Relaxed point defects in Nb5Ge (Cmmm)

Each is one defect in a periodic cell, named by the atoms that it adds and removes. Nearby atoms may have rearranged, and its site needn't be the most stable one. Unless it was free, the lattice is the bulk crystal's, which may come from another functional.

One interstitial H atom (Ge2HNb10), relaxed in r2SCAN with the lattice free:
13
Lattice="2.0642 -6.78 0 -6.8849 -7.0068 0 -11.3595 -7.1201 -3.4759" pbc="T T T"
Nb -16.117 -16.333 -3.455
Nb -9.301 -13.91 -3.456
Nb -11.435 -11.713 -3.455
H -12.744 -17.413 -2.586
Nb -9.422 -16.106 -1.742
Ge -7.053 -13.835 -1.732
Nb -9.181 -11.714 -1.742
Nb -7.024 -9.173 -1.724
Ge -4.665 -6.978 -1.732
Nb -6.757 -4.86 -1.724
Nb -0.265 -9.056 -0.03
Nb -2.416 -6.903 -0.017
Nb -4.567 -4.75 -0.03
